Relaxed surfaces of Cu2Mn3Se4 (P-43m)

Miller indices refer to the conventional cell with roughly a = 5.8 Å. A slab's termination, or an adsorbate's site, needn't be the most stable one. Unless it was free, the lattice is the bulk crystal's, which may come from another functional.

A (110) slab (12 Cu, 18 Mn and 24 Se atoms), relaxed in r2SCAN with the first 18 atoms held:
54
Lattice="8.1875 0 0 0 11.5891 0 0 0 24.563" pbc="T T F"
Cu 0 0 11.241
Se 2.088 1.47 11.249
Se 6.099 1.47 11.234
Mn 0 2.897 11.241
Cu 4.094 2.897 11.241
Cu 0 5.795 11.241
Se 2.088 7.265 11.249
Se 6.099 7.265 11.234
Mn 0 8.692 11.241
Cu 4.094 8.692 11.241
Se 4.101 4.324 13.247
Se 4.101 10.119 13.247
Mn 2.047 0.004 13.288
Se 8.18 4.324 13.329
Mn 2.047 5.799 13.288
Mn 6.141 5.79 13.288
Se 8.18 10.119 13.329
Mn 6.141 11.585 13.288
Se 2.077 1.464 6.943
Se 2.077 7.258 6.943
Se 6.073 1.5 6.952
Se 6.073 7.294 6.952
Cu 4.085 0.265 7.535
Cu 4.085 6.059 7.535
Mn 4.07 2.866 7.576
Mn 4.07 8.66 7.576
Cu 8.176 2.08 7.944
Cu 8.176 7.875 7.944
Mn 1.923 0.107 9.104
Mn 6.266 0.139 9.091
Se 0.004 4.292 9.133
Mn 1.923 5.901 9.104
Mn 6.266 5.934 9.091
Se 0.004 10.086 9.133
Se 4.095 4.524 9.387
Se 4.095 10.319 9.387
Se 1.942 1.505 15.303
Se 6.213 1.513 15.315
Se 1.942 7.299 15.303
Se 6.213 7.308 15.315
Cu 4.08 0.098 15.358
Mn 4.063 2.907 15.367
Cu 4.08 5.892 15.358
Mn 4.063 8.702 15.367
Cu 8.163 3.205 15.536
Cu 8.163 9 15.536
Mn 1.766 5.228 16.72
Mn 1.766 11.022 16.72
Mn 6.384 5.29 16.764
Mn 6.384 11.085 16.764
Se 4.067 4.451 17.356
Se 4.067 10.245 17.356
Se 8.159 3.987 17.758
Se 8.159 9.782 17.758

A (100) slab (8 Cu, 12 Mn and 16 Se atoms), relaxed in r2SCAN:
36
Lattice="5.7894 0 0 0 11.5788 0 0 0 25.8691" pbc="T T F"
Se 1.436 4.392 8.336
Se 4.177 7.668 8.421
Mn 4.612 10.239 8.369
Se 4.336 1.17 8.482
Cu 0.03 6.111 8.742
Se 1.454 10.165 8.786
Mn 5.746 2.994 9.771
Mn 2.776 5.818 9.849
Cu 0.116 0.219 10.083
Mn 0.078 8.514 10.196
Cu 2.885 8.768 10.209
Mn 2.877 0.229 10.299
Se 4.247 4.377 11.312
Se 1.349 1.695 11.58
Se 1.598 7.204 11.649
Se 4.412 10.162 11.602
Mn 5.603 5.811 12.819
Cu 3.02 3.095 12.903
Cu 2.771 8.872 12.946
Mn 0.192 0.027 13.068
Se 4.157 1.401 14.192
Se 1.376 4.358 14.279
Se 4.4 7.453 14.307
Se 1.542 10.143 14.553
Mn 5.743 2.637 15.612
Cu 2.929 2.969 15.67
Mn 2.937 5.952 15.651
Cu 5.695 5.996 15.776
Mn 3.009 0.016 16.047
Mn 0.015 8.777 16.044
Cu 5.786 0.286 17.15
Se 4.383 4.341 17.082
Se 1.458 6.963 17.378
Se 1.624 1.857 17.455
Mn 1.278 4.465 17.459
Se 4.363 10.158 17.535

A (211) slab (20 Cu, 30 Mn and 40 Se atoms), relaxed in r2SCAN with the first 36 atoms held:
90
Lattice="12.9455 0 0 2.5891 12.6933 0 0 0 24.993" pbc="T T F"
Mn 5.178 1.58 10.732
Se 7.161 3.149 10.747
Mn 2.589 4.749 10.734
Mn 12.946 7.926 10.732
Se 1.983 9.496 10.747
Mn 10.356 11.096 10.734
Se 9.703 0.03 10.761
Se 4.525 6.376 10.761
Se 0.653 0.524 11.868
Cu 9.062 2.108 11.914
Se 10.962 3.672 11.918
Mn 6.473 5.285 11.913
Cu 12.946 5.281 11.914
Se 8.42 6.871 11.868
Cu 3.884 8.454 11.914
Se 5.784 10.019 11.918
Cu 7.767 11.628 11.914
Mn 14.24 11.632 11.913
Se 4.525 1.086 13.125
Mn 12.946 2.636 13.096
Se 1.983 4.205 13.11
Mn 10.356 5.805 13.098
Se 12.292 7.433 13.125
Mn 7.767 8.983 13.096
Se 9.751 10.552 13.11
Mn 5.178 12.152 13.098
Se 8.42 1.58 14.232
Se 3.242 7.927 14.232
Cu 3.884 3.164 14.278
Se 5.784 4.729 14.282
Mn 1.295 6.341 14.276
Cu 7.767 6.337 14.278
Cu 11.651 9.511 14.278
Se 13.551 11.075 14.282
Cu 2.589 12.684 14.278
Mn 9.062 12.688 14.276
Se 5.808 4.62 7.036
Se 13.575 10.967 7.036
Se 8.52 1.199 7.24
Se 3.342 7.545 7.24
Cu 10.247 2.782 7.762
Cu 5.068 9.129 7.762
Mn 3.465 4.985 7.955
Mn 11.233 11.332 7.955
Se 9.749 5.137 8.142
Se 4.571 11.483 8.142
Se 12.537 2.18 8.21
Mn 7.792 3.578 8.225
Se 7.359 8.527 8.21
Mn 2.614 9.925 8.225
Mn 10.846 0.355 8.417
Mn 5.667 6.702 8.417
Cu 5.376 3.928 9.332
Cu 13.143 10.275 9.332
Cu 0.583 0.322 9.362
Se 3.243 2.801 9.368
Cu 8.35 6.668 9.362
Se 11.01 9.148 9.368
Cu 7.771 1.009 9.502
Mn 11.614 4.151 9.522
Se 13.556 5.808 9.55
Cu 2.593 7.355 9.502
Mn 6.435 10.497 9.522
Se 8.377 12.154 9.55
Mn 1.856 1.518 15.431
Cu 11.894 4.406 15.444
Mn 9.623 7.865 15.431
Cu 6.716 10.752 15.444
Se 12.374 2.088 15.531
Mn 7.795 3.662 15.545
Se 9.733 5.359 15.52
Se 7.196 8.434 15.531
Mn 2.617 10.009 15.545
Se 4.555 11.705 15.52
Mn 10.311 0.516 15.552
Mn 5.132 6.862 15.552
Se 13.511 5.681 16.621
Se 8.332 12.028 16.621
Se 3.457 2.788 16.694
Se 11.224 9.135 16.694
Mn 5.695 1.748 17.116
Mn 2.969 5.21 17.095
Mn 13.462 8.094 17.116
Mn 10.737 11.557 17.095
Cu 8.529 1.618 17.778
Cu 3.351 7.964 17.778
Se 7.217 3.437 17.966
Se 4.907 6.344 17.964
Se 2.039 9.784 17.966
Se 12.674 12.691 17.964

A (111) slab (16 Cu, 24 Mn and 32 Se atoms), relaxed in r2SCAN with the first 36 atoms held:
72
Lattice="8.1875 0 0 0 14.1895 0 0 0 25.9848" pbc="T T F"
Cu 4.094 2.37 10.484
Cu 0 9.465 10.484
Se 0.008 0.012 11.273
Se 2.006 3.576 11.326
Se 6.182 3.567 11.338
Se 4.101 7.107 11.273
Se 8.18 7.06 11.34
Se 2.088 10.662 11.338
Se 6.099 10.67 11.326
Se 4.086 14.154 11.34
Mn 2.047 1.186 12.153
Mn 6.141 1.193 12.158
Cu 0 4.737 12.155
Mn 4.094 4.737 12.155
Mn 2.047 8.288 12.158
Mn 6.141 8.281 12.153
Mn 0 11.832 12.155
Cu 4.094 11.832 12.155
Cu 0 0.008 13.827
Cu 4.094 7.103 13.827
Se 0.008 4.745 14.617
Se 4.101 11.84 14.617
Se 2.088 1.205 14.682
Se 6.099 1.214 14.669
Se 4.086 4.697 14.684
Se 2.006 8.308 14.669
Se 6.182 8.3 14.682
Se 8.18 11.792 14.684
Mn 0 2.375 15.499
Cu 4.094 2.375 15.499
Mn 2.047 5.918 15.496
Mn 6.141 5.926 15.501
Cu 0 9.469 15.499
Mn 4.094 9.469 15.499
Mn 2.047 13.02 15.501
Mn 6.141 13.013 15.496
Cu 8.167 4.741 7.312
Cu 4.073 11.835 7.312
Cu 0.01 0.002 7.803
Se 0.019 2.395 7.831
Se 2.028 5.915 7.793
Cu 4.104 7.096 7.803
Se 4.113 9.49 7.831
Se 6.121 13.01 7.793
Se 6.162 5.912 7.876
Se 2.068 13.006 7.876
Se 4.1 2.376 8.043
Se 0.006 9.471 8.043
Mn 6.18 3.541 8.753
Mn 2.024 3.586 8.765
Mn 0.036 7.074 8.752
Mn 2.087 10.635 8.753
Mn 6.118 10.681 8.765
Mn 4.13 14.169 8.752
Cu 0.108 4.769 16.961
Cu 4.202 11.864 16.961
Mn 6.101 3.43 17.376
Mn 2.436 3.787 17.437
Mn 2.007 10.524 17.376
Mn 6.529 10.882 17.437
Cu 0.664 0.36 17.456
Cu 4.758 7.455 17.456
Se 2.818 6.166 17.998
Mn 0.522 6.938 17.995
Se 6.911 13.26 17.998
Mn 4.616 14.033 17.995
Se 4.168 2.245 18.148
Se 0.205 2.581 18.101
Se 6.403 5.872 18.106
Se 0.074 9.34 18.148
Se 4.299 9.676 18.101
Se 2.309 12.967 18.106
